Relaxed crystal structures

Ba2NH (R-3m), relaxed in HSE06:
{"group": "R-3m", "cell": {"a": 4.003, "c": 20.718}, "sites": [["Ba", "6c", 0, 0, 0.2615], ["N", "3a", 0, 0, 0], ["H", "3b", 0, 0, 0.5]]}

Ba2LaN2H (P-3m1), relaxed in HSE06:
{"group": "P-3m1", "cell": {"a": 3.859, "c": 10.05}, "sites": [["La", "1a", 0, 0, 0], ["N", "2d", "1/3", "2/3", 0.1478], ["Ba", "2d", "2/3", "1/3", 0.3007], ["H", "1b", 0, 0, 0.5]]}

Ba3MoN3H (P-6m2), relaxed in HSE06:
{"group": "P-6m2", "cell": {"a": 7.079, "c": 3.658}, "sites": [["Ba", "3j", 0.501, 0.499, 0], ["Mo", "1b", 0, 0, 0.5], ["N", "3k", 0.85, 0.15, 0.5], ["H", "1d", "1/3", "2/3", 0.5]]}

Ba4BN3H2 (P-3m1), relaxed in HSE06:
{"group": "P-3m1", "cell": {"a": 4.043, "c": 15.88}, "sites": [["N", "1a", 0, 0, 0], ["Ba", "2d", "1/3", "2/3", 0.0937], ["H", "2c", 0, 0, 0.2174], ["Ba", "2d", "2/3", "1/3", 0.3462], ["N", "2c", 0, 0, 0.4159], ["B", "1b", 0, 0, 0.5]]}

Ba3GeN3H (P-6m2), relaxed in HSE06:
{"group": "P-6m2", "cell": {"a": 6.977, "c": 3.639}, "sites": [["Ba", "3j", 0.5007, 0.4993, 0], ["Ge", "1b", 0, 0, 0.5], ["N", "3k", 0.8481, 0.1519, 0.5], ["H", "1d", "1/3", "2/3", 0.5]]}

Ba3GeN3H (R3m), relaxed in HSE06:
{"group": "R3m", "cell": {"a": 7.76, "c": 9.759}, "sites": [["H", "3a", 0, 0, 0], ["Ge", "3a", 0, 0, 0.4165], ["Ba", "9b", 0.166, 0.332, 0.8329], ["N", "9b", 0.133, 0.266, 0.3852]]}

Ba4BN3H2 (R-3m), relaxed in HSE06:
{"group": "R-3m", "cell": {"a": 4.161, "c": 45.965}, "sites": [["Ba", "6c", 0, 0, 0.1352], ["Ba", "6c", 0, 0, 0.3843], ["B", "3a", 0, 0, 0], ["N", "3b", 0, 0, 0.5], ["N", "6c", 0, 0, 0.0291], ["H", "6c", 0, 0, 0.2398]]}
